Relaxed structures from a DFT study of these cases:
- interstitial Cl in AuAl (P21/m)
- Cl on Al's site in AuAl (P21/m)
- off-center Cl on Au's site in AuAl (P21/m)

They can include metastable forms and reference structures, such as a clean host or a free molecule. Learned potentials proposed many of the starting structures, and made any amorphous part.

A periodic cell (Al119Au120Cl), relaxed in r2SCAN:
240
Lattice="-5.8495 10.2845 -12.6805 5.8495 10.2845 12.6805 12.8921 10.2845 -6.3193" pbc="T T T"
Al 7.53 21.446 -17.88
Au 5.76 18.037 -15.893
Au 1.816 16.333 -15.838
Au 8.14 19.712 -15.825
Al 3.418 18.026 -14.729
Al 6.344 16.315 -13.82
Al 6.363 19.712 -13.807
Au 2.443 16.324 -12.789
Au 8.765 16.308 -12.808
Au 8.769 19.712 -12.788
Au 8.765 23.115 -12.808
Au 4.835 14.604 -12.563
Au 4.846 18.013 -12.54
Al 0.941 14.593 -11.536
Al 7.256 14.599 -11.546
Al 7.254 18.007 -11.52
Al 7.254 21.417 -11.52
Al 3.832 12.94 -10.66
Al -2.42 12.867 -10.628
Al 3.911 16.296 -10.62
Al 10.201 16.293 -10.639
Al 3.864 19.712 -10.608
Al 10.223 19.712 -10.611
Al 10.201 23.131 -10.639
Al 10.337 26.567 -10.603
Au -0.814 11.157 -9.539
Au 5.41 11.293 -9.547
Au 7.908 12.828 -9.547
Au 1.516 12.9 -9.472
Au -0.851 14.591 -9.521
Au 5.498 14.564 -9.525
Au 1.541 16.296 -9.487
Au 7.851 16.291 -9.473
Au 5.482 18.019 -9.507
Au 7.859 19.712 -9.465
Au 5.482 21.405 -9.507
Au 7.851 23.133 -9.473
Al -3.173 7.72 -8.396
Al -3.173 11.135 -8.396
Al 3.097 11.167 -8.388
Al 3.121 14.602 -8.351
Al 9.454 14.577 -8.374
Al 9.451 18 -8.371
Al 9.451 21.424 -8.371
Al 9.454 24.846 -8.374
Al 3.12 17.993 -8.345
Al -0.203 9.427 -7.496
Al -0.229 12.851 -7.47
Al 6.157 12.884 -7.489
Al -0.19 16.253 -7.472
Al 6.1 16.286 -7.465
Al 6.1 23.138 -7.465
Al 6.008 9.427 -7.354
Al 6.101 19.712 -7.449
Au 8.545 9.427 -6.552
Au 2.215 9.427 -6.472
Au 2.194 12.856 -6.454
Au 8.52 16.295 -6.454
Au 8.52 23.129 -6.454
Au 8.546 12.866 -6.44
Au 2.186 16.31 -6.386
Au 2.171 19.712 -6.423
Au 8.511 19.712 -6.436
Au 8.546 26.558 -6.44
Au 10.967 11.158 -6.287
Au 10.967 28.266 -6.287
Au -1.719 7.732 -6.22
Au 4.599 7.651 -6.228
Au -1.719 11.123 -6.22
Au 4.599 11.204 -6.228
Au -1.741 14.564 -6.224
Au 4.608 14.554 -6.215
Au 10.917 14.599 -6.186
Au 4.592 18 -6.196
Au 10.912 18.008 -6.209
Au 4.592 21.423 -6.196
Au 10.912 21.416 -6.209
Au 10.917 24.825 -6.186
Al 0.694 7.726 -5.205
Al 7.042 7.723 -5.21
Al 0.694 11.129 -5.205
Al 7.042 11.132 -5.21
Al 0.678 14.537 -5.21
Al 7.034 14.574 -5.195
Al 13.352 14.598 -5.152
Al 7.006 17.991 -5.181
Al 13.314 17.996 -5.194
Al 7.006 21.433 -5.181
Al 13.314 21.428 -5.194
Al 7.034 24.85 -5.195
Al 13.352 24.826 -5.152
Al 13.38 28.263 -5.199
Al 0.627 18.015 -5.142
Al 10 9.427 -4.379
Al 3.678 6.027 -4.29
Al 3.67 9.427 -4.317
Al 3.678 12.828 -4.29
Al 10.038 12.831 -4.296
Al 3.752 16.249 -4.279
Al 9.973 16.286 -4.28
Al 3.653 19.712 -4.273
Al 9.986 19.712 -4.278
Al 9.973 23.138 -4.28
Al 10.038 26.593 -4.296
Au -1.049 4.37 -3.185
Au -1.078 7.701 -3.201
Au 5.276 7.741 -3.192
Au 1.3 9.427 -3.155
Au 7.66 9.427 -3.16
Au 5.276 11.114 -3.192
Au 11.61 11.102 -3.213
Au -1.078 11.154 -3.201
Au 7.665 12.806 -3.157
Au -1.049 14.485 -3.185
Au 5.31 14.505 -3.189
Au 11.58 14.579 -3.165
Au 1.424 16.113 -3.16
Au 5.257 18.013 -3.162
Au 11.567 17.987 -3.174
Au 13.938 19.712 -3.208
Au 5.257 21.411 -3.162
Au 11.567 21.436 -3.174
Au 11.58 24.845 -3.165
Au 1.334 6.044 -3.139
Au 1.334 12.811 -3.139
Au 13.96 12.854 -3.127
Au 7.619 16.278 -3.131
Au 13.938 16.304 -3.106
Au 1.296 19.712 -3.14
Au 7.619 19.712 -3.137
Au 7.619 23.146 -3.131
Au 13.938 23.12 -3.106
Au 13.96 26.57 -3.127
Au -0.881 17.793 -2.991
Al 2.867 17.963 -2.051
Al 2.867 21.461 -2.051
Al 2.985 4.381 -2.013
Al 2.92 7.747 -2.028
Al 2.92 11.108 -2.028
Al 9.267 11.113 -2.049
Al 2.985 14.474 -2.013
Al 9.213 14.54 -2.044
Al 9.196 18.006 -2.032
Al 9.196 21.418 -2.032
Al 9.213 24.884 -2.044
Al -0.461 9.427 -1.155
Al 12.11 19.712 -1.173
Al -0.397 2.716 -1.105
Al -0.448 6.025 -1.128
Al 5.892 6.033 -1.128
Al 5.885 9.427 -1.132
Al -0.448 12.83 -1.128
Al 5.892 12.822 -1.128
Al 12.193 12.824 -1.139
Al -0.397 16.139 -1.105
Al 5.852 16.24 -1.134
Al 12.193 16.282 -1.091
Al -0.367 19.712 -1.12
Al 5.874 19.712 -1.108
Al 12.193 23.142 -1.091
Al 5.852 23.184 -1.134
Au 14.512 19.712 -0.241
Au 1.986 2.614 -0.121
Au 1.962 6.022 -0.102
Au 1.959 9.427 -0.102
Au 8.292 9.427 -0.119
Au 1.962 12.832 -0.102
Au 8.292 12.815 -0.109
Au 1.986 16.24 -0.121
Au 8.277 16.257 -0.149
Au 2.007 19.712 -0.101
Au 8.269 19.712 -0.067
Au 8.277 23.167 -0.149
Au 14.591 16.334 -0.024
Au 14.591 23.09 -0.024
Au 4.37 7.724 0.147
Au 4.37 11.131 0.147
Au 10.696 11.127 0.141
Au 10.685 14.536 0.118
Au 4.362 17.975 0.104
Au 10.643 17.988 0.126
Au 4.362 21.449 0.104
Au 10.643 21.436 0.126
Au 4.375 4.33 0.166
Au 4.375 14.525 0.166
Al 6.791 14.546 1.144
Al 13.105 14.54 1.135
Al 6.776 17.958 1.135
Al 13.036 18.084 1.139
Al 13.036 21.34 1.139
Al 6.776 21.466 1.135
Al 6.777 7.747 1.172
Al 6.777 11.108 1.172
Al 9.681 16.199 2.02
Al 3.474 19.712 2.04
Al 3.408 6.029 2.076
Al 3.445 9.427 2.056
Al 3.408 12.826 2.076
Al 9.76 12.843 2.061
Al 3.429 16.273 2.053
Al 9.795 19.712 2.08
Al 16.186 23.141 2.077
Cl 15.828 19.712 2.554
Au 13.757 16.312 3.133
Au 11.259 17.846 3.133
Au 5.036 17.982 3.142
Au 5.015 7.712 3.196
Au 5.015 11.142 3.196
Au 7.391 12.844 3.194
Au 4.999 14.549 3.16
Au 11.348 14.576 3.156
Au 7.365 16.24 3.208
Au 7.399 19.712 3.169
Au 7.371 9.427 3.263
Au 13.34 19.712 3.362
Al 2.624 4.313 4.321
Al 2.637 7.733 4.309
Al 2.637 11.122 4.309
Al 8.97 11.146 4.335
Al 2.624 14.542 4.321
Al 8.97 14.537 4.329
Al 8.947 17.972 4.292
Al 15.321 17.983 4.267
Al 15.321 21.441 4.267
Al 5.659 12.887 5.209
Al 5.621 16.288 5.21
Al 12.007 16.255 5.191
Al 5.57 9.427 5.276
Au 8.043 16.283 6.226
Au 8.036 12.829 6.294
Au 4.128 7.632 6.436
Au 4.128 11.223 6.436
Au 4.109 14.575 6.457
Au 10.458 14.586 6.466
Al 6.477 11.125 7.539
Al 6.528 14.602 7.471
Al 9.601 12.89 8.402
Au 7.273 13.026 9.521
Au 11.159 14.634 9.492
Au 4.969 11.346 9.689

A periodic cell (Al120Au119Cl), relaxed in r2SCAN:
240
Lattice="-5.8495 10.2845 -12.6805 5.8495 10.2845 12.6805 12.8921 10.2845 -6.3193" pbc="T T T"
Au 5.729 18.001 -15.829
Au 8.105 19.712 -15.794
Au 1.768 16.255 -15.734
Al 3.368 17.995 -14.69
Al 6.366 16.283 -13.792
Al 6.342 19.712 -13.785
Au 8.768 16.28 -12.758
Au 8.77 19.712 -12.778
Au 8.768 23.144 -12.758
Au 2.434 16.278 -12.741
Au -1.49 14.547 -12.546
Au 4.844 14.574 -12.541
Au 4.845 17.981 -12.53
Al 0.929 14.532 -11.538
Al 7.262 14.548 -11.509
Al 7.26 18.003 -11.518
Al 7.26 21.421 -11.518
Al -2.419 12.825 -10.636
Al 3.887 12.861 -10.647
Al 3.943 16.269 -10.606
Al 10.247 16.272 -10.594
Al 3.901 19.712 -10.64
Al 10.225 19.712 -10.614
Al 10.247 23.152 -10.594
Al 10.217 26.57 -10.646
Au 5.521 11.144 -9.599
Au -0.828 11.117 -9.524
Au 1.534 12.842 -9.487
Au 7.882 12.797 -9.461
Au 5.51 14.528 -9.502
Au -0.827 14.553 -9.535
Au 1.552 16.274 -9.505
Au 7.865 16.282 -9.478
Au 5.5 18.014 -9.508
Au 7.872 19.712 -9.461
Au 5.5 21.41 -9.508
Au 7.865 23.142 -9.478
Al -3.188 7.717 -8.368
Al -3.188 11.138 -8.368
Al 3.142 11.17 -8.367
Al 9.444 14.547 -8.377
Al 3.136 14.553 -8.38
Al 3.132 17.99 -8.381
Al 9.45 17.989 -8.355
Al 9.45 21.435 -8.355
Al 9.444 24.877 -8.377
Al 5.537 9.427 -7.669
Al -0.221 9.427 -7.456
Al 6.123 12.803 -7.457
Al -0.219 12.851 -7.474
Al -0.194 16.249 -7.489
Al 6.115 16.26 -7.47
Al 6.122 19.712 -7.451
Al 6.115 23.164 -7.47
Au 2.199 9.427 -6.453
Cl 7.547 9.427 -6.543
Au 8.543 12.801 -6.472
Au 2.219 16.255 -6.465
Au 2.222 19.712 -6.465
Au 2.176 12.887 -6.448
Au 8.528 16.241 -6.438
Au 8.534 19.712 -6.433
Au 8.528 23.183 -6.438
Au -1.723 7.703 -6.203
Au 10.872 11.048 -6.178
Au -1.723 11.152 -6.203
Au 4.619 14.544 -6.213
Au -1.726 14.562 -6.222
Au 10.927 14.555 -6.21
Au 4.608 17.987 -6.225
Au 10.918 17.964 -6.204
Au 4.608 21.437 -6.225
Au 10.918 21.46 -6.204
Au 10.927 24.869 -6.21
Au 10.872 28.375 -6.178
Au 4.541 7.625 -6.131
Au 4.541 11.23 -6.131
Al 0.7 7.707 -5.187
Al 0.7 11.148 -5.187
Al 13.317 11.112 -5.183
Al 7.033 14.535 -5.183
Al 13.339 14.538 -5.193
Al 0.675 14.582 -5.188
Al 0.726 17.978 -5.227
Al 7.025 17.973 -5.205
Al 13.329 17.987 -5.179
Al 13.329 21.437 -5.179
Al 7.025 21.451 -5.205
Al 7.033 24.889 -5.183
Al 13.339 24.886 -5.193
Al 13.317 28.312 -5.183
Al 6.972 7.574 -5.098
Al 6.972 11.281 -5.098
Al 3.641 9.427 -4.268
Al 9.967 9.427 -4.297
Al 9.955 12.796 -4.303
Al 3.677 16.27 -4.298
Al 10.01 16.26 -4.277
Al 3.682 19.712 -4.303
Al 10.013 19.712 -4.296
Al 10.01 23.164 -4.277
Al 9.955 26.628 -4.303
Al 3.628 5.971 -4.246
Al 3.628 12.884 -4.246
Au -1.076 4.252 -3.174
Au -1.074 7.726 -3.181
Au 7.645 9.427 -3.173
Au -1.074 11.129 -3.181
Au 11.58 14.518 -3.193
Au -1.076 14.603 -3.174
Au 5.257 14.569 -3.171
Au 13.958 16.262 -3.154
Au -1.017 17.947 -3.239
Au 5.266 17.993 -3.197
Au 11.587 17.992 -3.18
Au 1.316 19.712 -3.163
Au 7.634 19.712 -3.17
Au 5.266 21.43 -3.197
Au 11.587 21.432 -3.18
Au 13.958 23.162 -3.154
Au 11.58 24.905 -3.193
Au 1.281 5.989 -3.127
Au 5.228 7.717 -3.136
Au 1.286 9.427 -3.123
Au 5.228 11.138 -3.136
Au 11.578 11.139 -3.148
Au 13.96 12.832 -3.136
Au 1.281 12.866 -3.127
Au 7.618 12.884 -3.054
Au 1.324 16.269 -3.138
Au 7.636 16.274 -3.144
Au 13.947 19.712 -3.126
Au 7.636 23.15 -3.144
Au 13.96 26.592 -3.136
Al 2.903 18.002 -2.053
Al 9.221 18.002 -2.051
Al 2.903 21.422 -2.053
Al 9.221 21.422 -2.051
Al 2.891 4.283 -2.014
Al 2.859 7.709 -2.01
Al 2.859 11.145 -2.01
Al 9.217 11.145 -2.009
Al 2.891 14.572 -2.014
Al 9.243 14.571 -2.02
Al 9.243 24.853 -2.02
Al 12.197 16.255 -1.153
Al 5.883 19.712 -1.15
Al 12.197 23.169 -1.153
Al -0.475 2.511 -1.116
Al -0.455 5.98 -1.136
Al 5.855 6.002 -1.083
Al -0.477 9.427 -1.113
Al 5.885 9.427 -1.133
Al -0.455 12.875 -1.136
Al 5.855 12.853 -1.083
Al 12.215 12.857 -1.111
Al -0.475 16.344 -1.116
Al 5.87 16.296 -1.138
Al 12.203 19.712 -1.128
Al 5.87 23.128 -1.138
Au 1.96 2.542 -0.115
Au 1.962 5.992 -0.091
Au 1.942 9.427 -0.087
Au 8.296 9.427 -0.138
Au 1.962 12.863 -0.091
Au 8.283 12.861 -0.06
Au 1.96 16.313 -0.115
Au 8.29 16.298 -0.13
Au 14.628 16.251 -0.149
Au 1.945 19.712 -0.138
Au 8.294 19.712 -0.132
Au 14.628 19.712 -0.078
Au 8.29 23.126 -0.13
Au 14.628 23.173 -0.149
Au 4.354 7.736 0.139
Au 4.354 11.119 0.139
Au 4.36 14.592 0.135
Au 10.694 14.565 0.139
Au 4.364 18.015 0.117
Au 10.693 17.99 0.107
Au 4.364 21.409 0.117
Au 10.693 21.434 0.107
Au 10.694 11.158 0.151
Al 6.778 14.608 1.142
Al 13.114 17.942 1.086
Al 6.78 18.014 1.143
Al 6.78 21.409 1.143
Al 13.114 21.482 1.086
Al 6.772 7.733 1.155
Al 6.772 11.122 1.155
Al 13.112 14.592 1.172
Al 3.447 5.996 2.049
Al 3.447 12.858 2.049
Al 3.431 16.314 2.045
Al 9.737 16.278 2.033
Al 3.407 19.712 2.039
Al 9.746 19.712 2.033
Al 16.22 19.712 2.018
Al 16.067 23.138 2.035
Al 3.429 9.427 2.066
Al 9.793 12.87 2.074
Au 13.856 19.712 3.011
Au 5.022 14.586 3.145
Au 11.37 17.996 3.081
Au 5.021 7.71 3.174
Au 7.394 9.427 3.193
Au 5.021 11.145 3.174
Au 7.402 12.865 3.176
Au 11.359 14.611 3.178
Au 7.383 16.297 3.193
Au 13.732 16.342 3.22
Au 5.022 18.022 3.157
Au 7.411 19.712 3.216
Al 2.661 4.257 4.28
Al 2.637 7.712 4.295
Al 2.637 11.143 4.295
Al 8.981 11.149 4.3
Al 2.661 14.598 4.28
Al 8.986 14.586 4.3
Al 8.992 17.97 4.313
Al 15.391 18.037 4.287
Al 15.391 21.387 4.287
Al 5.657 9.427 5.207
Al 5.656 12.891 5.191
Al 5.631 16.288 5.207
Al 11.972 16.337 5.224
Au 8.069 12.884 6.215
Au 8.026 16.252 6.232
Au 14.393 16.338 6.208
Au 4.146 7.694 6.419
Au 4.146 11.161 6.419
Au 4.123 14.577 6.458
Au 10.469 14.596 6.467
Al 6.576 11.161 7.453
Al 6.525 14.557 7.493
Al 9.527 12.869 8.382
Au 4.833 11.192 9.442
Au 7.174 12.87 9.543
Au 11.107 14.57 9.51
Al 5.367 9.427 11.501

A periodic cell (Al120Au119Cl), relaxed in r2SCAN:
240
Lattice="-5.8495 10.2845 -12.6805 5.8495 10.2845 12.6805 12.8921 10.2845 -6.3193" pbc="T T T"
Al 7.505 21.401 -17.844
Au 1.767 16.274 -15.785
Au 5.742 17.947 -15.813
Au 8.098 19.712 -15.787
Al 3.358 17.975 -14.673
Al 6.353 16.268 -13.769
Al 6.346 19.712 -13.795
Au 2.439 16.271 -12.758
Au 8.773 16.278 -12.775
Au 8.764 19.712 -12.768
Au 8.773 23.146 -12.775
Au 4.841 14.54 -12.538
Au -1.486 14.551 -12.543
Au 4.842 18.001 -12.531
Al 0.935 14.529 -11.537
Al 7.258 14.554 -11.528
Al 7.261 17.988 -11.52
Al 7.261 21.436 -11.52
Al 10.212 26.563 -10.662
Al -2.426 12.827 -10.643
Al 3.932 12.802 -10.614
Al 3.934 16.263 -10.628
Al 10.241 16.273 -10.614
Al 3.93 19.712 -10.611
Al 10.229 19.712 -10.607
Al 10.241 23.151 -10.614
Au 5.551 11.046 -9.523
Au -0.832 11.125 -9.529
Au 1.547 12.819 -9.483
Au 7.868 12.795 -9.502
Au -0.818 14.537 -9.545
Au 5.505 14.547 -9.51
Au 1.553 16.276 -9.524
Au 7.862 16.257 -9.473
Au 5.507 17.976 -9.513
Au 7.864 19.712 -9.482
Au 5.507 21.448 -9.513
Au 7.862 23.167 -9.473
Al -3.189 7.72 -8.37
Al -3.189 11.135 -8.37
Al 3.164 11.122 -8.373
Al 3.134 14.542 -8.397
Al 9.436 14.564 -8.367
Al 3.137 17.986 -8.383
Al 9.442 17.984 -8.371
Al 9.442 21.44 -8.371
Al 9.436 24.86 -8.367
Al 9.677 11.394 -8.312
Al -0.211 9.427 -7.467
Al -0.219 12.839 -7.472
Al 6.112 12.774 -7.504
Al -0.162 16.214 -7.523
Al 6.106 16.265 -7.454
Al 6.114 19.712 -7.48
Al 6.106 23.159 -7.454
Al 6.106 9.427 -7.443
Au 2.186 12.853 -6.455
Au 2.235 16.251 -6.485
Au 2.205 19.712 -6.457
Au 8.53 19.712 -6.46
Au 2.192 9.427 -6.446
Au 8.519 12.819 -6.446
Au 8.525 16.275 -6.432
Au 8.525 23.149 -6.432
Au -1.727 7.724 -6.208
Au 4.563 7.704 -6.175
Au 8.418 9.427 -6.16
Au -1.727 11.131 -6.208
Au 4.563 11.151 -6.175
Au 4.613 14.522 -6.235
Au -1.715 14.573 -6.227
Au 10.925 14.558 -6.212
Au 4.602 18.005 -6.222
Au 10.921 17.982 -6.218
Au 4.602 21.419 -6.222
Au 10.921 21.442 -6.218
Au 10.925 24.866 -6.212
Au 10.92 11.074 -6.118
Au 10.92 28.35 -6.118
Al 0.688 7.711 -5.189
Al 0.688 11.144 -5.189
Al 7.011 14.538 -5.209
Al 13.34 14.533 -5.192
Al 0.693 14.573 -5.198
Al 0.735 17.952 -5.241
Al 7.016 18.003 -5.203
Al 13.33 18.014 -5.181
Al 7.016 21.421 -5.203
Al 13.33 21.41 -5.181
Al 7.011 24.886 -5.209
Al 13.34 24.891 -5.192
Al 13.354 28.307 -5.163
Al 6.949 7.653 -5.148
Al 6.949 11.201 -5.148
Al 3.65 5.995 -4.276
Al 3.654 9.427 -4.268
Al 3.65 12.859 -4.276
Al 9.964 12.855 -4.272
Al 3.675 16.259 -4.312
Al 10.009 16.269 -4.283
Al 3.687 19.712 -4.296
Al 9.995 19.712 -4.301
Al 10.009 23.155 -4.283
Al 9.964 26.569 -4.272
Al 10.043 9.427 -4.147
Au -1.083 4.265 -3.183
Au -1.076 7.714 -3.182
Au -1.076 11.141 -3.182
Au 11.585 14.546 -3.174
Au -1.083 14.59 -3.183
Au 5.259 14.566 -3.187
Au 7.634 16.267 -3.159
Au 13.962 16.262 -3.18
Au -0.992 17.922 -3.243
Au 5.263 17.978 -3.2
Au 11.581 17.998 -3.186
Au 1.318 19.712 -3.171
Au 7.625 19.712 -3.158
Au 5.263 21.446 -3.2
Au 11.581 21.426 -3.186
Au 7.634 23.157 -3.159
Au 13.962 23.162 -3.18
Au 11.585 24.878 -3.174
Au 1.288 5.981 -3.137
Au 5.237 7.712 -3.137
Au 1.286 9.427 -3.138
Au 7.632 9.427 -3.1
Au 5.237 11.143 -3.137
Au 11.592 11.193 -3.133
Au 13.963 12.845 -3.12
Au 1.288 12.874 -3.137
Au 7.616 12.865 -3.105
Au 1.331 16.243 -3.142
Au 13.943 19.712 -3.094
Au 13.963 26.579 -3.12
Al 2.899 17.992 -2.064
Al 9.211 17.992 -2.054
Al 2.899 21.432 -2.064
Al 9.211 21.432 -2.054
Al 2.91 4.298 -2.019
Al 2.857 7.702 -2.026
Al 2.857 11.153 -2.026
Al 9.208 11.164 -1.993
Al 2.91 14.557 -2.019
Al 9.223 14.576 -2.015
Al 9.223 24.848 -2.015
Al 12.207 16.278 -1.158
Al 5.876 19.712 -1.156
Al 12.207 23.146 -1.158
Al -0.449 2.529 -1.106
Al -0.454 5.983 -1.137
Al 5.871 5.98 -1.105
Al -0.465 9.427 -1.13
Al 5.883 9.427 -1.115
Al -0.454 12.872 -1.137
Al 5.871 12.875 -1.105
Al 12.203 12.872 -1.089
Al -0.449 16.326 -1.106
Al 5.878 16.291 -1.139
Al 12.198 19.712 -1.107
Al 5.878 23.133 -1.139
Au 14.621 16.244 -0.165
Au 14.621 23.179 -0.165
Au 1.968 2.545 -0.125
Au 1.957 5.994 -0.084
Au 1.956 9.427 -0.114
Au 8.296 9.427 -0.086
Au 1.957 12.86 -0.084
Au 8.288 12.868 -0.078
Au 1.968 16.309 -0.125
Au 8.292 16.302 -0.105
Au 1.956 19.712 -0.144
Au 8.294 19.712 -0.139
Au 8.292 23.122 -0.105
Au 14.601 19.712 -0.029
Au 4.358 7.713 0.114
Au 4.358 11.142 0.114
Au 10.692 11.138 0.15
Au 4.363 14.588 0.137
Au 10.69 14.6 0.143
Au 4.365 18.015 0.109
Au 10.688 17.985 0.105
Au 4.365 21.409 0.109
Au 10.688 21.439 0.105
Al 6.768 7.718 1.148
Al 6.768 11.137 1.148
Al 6.785 14.61 1.143
Al 13.097 17.944 1.117
Al 6.775 18.02 1.134
Al 6.775 21.404 1.134
Al 13.097 21.48 1.117
Al 13.108 14.586 1.153
Al 16.453 19.712 1.83
Al 3.464 6.001 2.05
Al 3.42 9.427 2.039
Al 3.464 12.854 2.05
Al 3.423 16.313 2.037
Al 3.407 19.712 2.038
Al 9.76 19.712 2.026
Al 16.061 23.145 2.019
Al 9.783 12.877 2.052
Al 9.782 16.337 2.066
Au 5.031 14.602 3.136
Au 5.024 7.732 3.162
Au 7.407 9.427 3.195
Au 5.024 11.123 3.162
Au 7.403 12.864 3.157
Au 11.354 14.592 3.171
Au 7.397 16.32 3.197
Au 13.717 16.345 3.179
Au 5.017 18.014 3.152
Au 11.4 18.094 3.158
Au 7.402 19.712 3.199
Cl 14.651 19.712 3.464
Al 2.673 4.265 4.271
Al 2.629 7.71 4.274
Al 2.629 11.145 4.274
Al 8.986 11.154 4.297
Al 2.673 14.59 4.271
Al 8.983 14.597 4.284
Al 9.013 18.018 4.308
Al 15.526 17.745 4.368
Al 5.642 9.427 5.214
Al 5.688 12.926 5.157
Al 5.63 16.301 5.209
Al 11.962 16.366 5.176
Au 8.085 12.889 6.196
Au 8.036 16.286 6.226
Au 14.368 16.321 6.234
Au 4.149 7.618 6.365
Au 4.149 11.237 6.365
Au 10.462 14.618 6.446
Au 4.134 14.567 6.454
Al 6.585 11.187 7.439
Al 6.542 14.566 7.482
Al 9.525 12.881 8.368
Au 4.858 11.217 9.438
Au 7.18 12.896 9.539
Au 11.109 14.573 9.494
Al 5.384 9.427 11.507
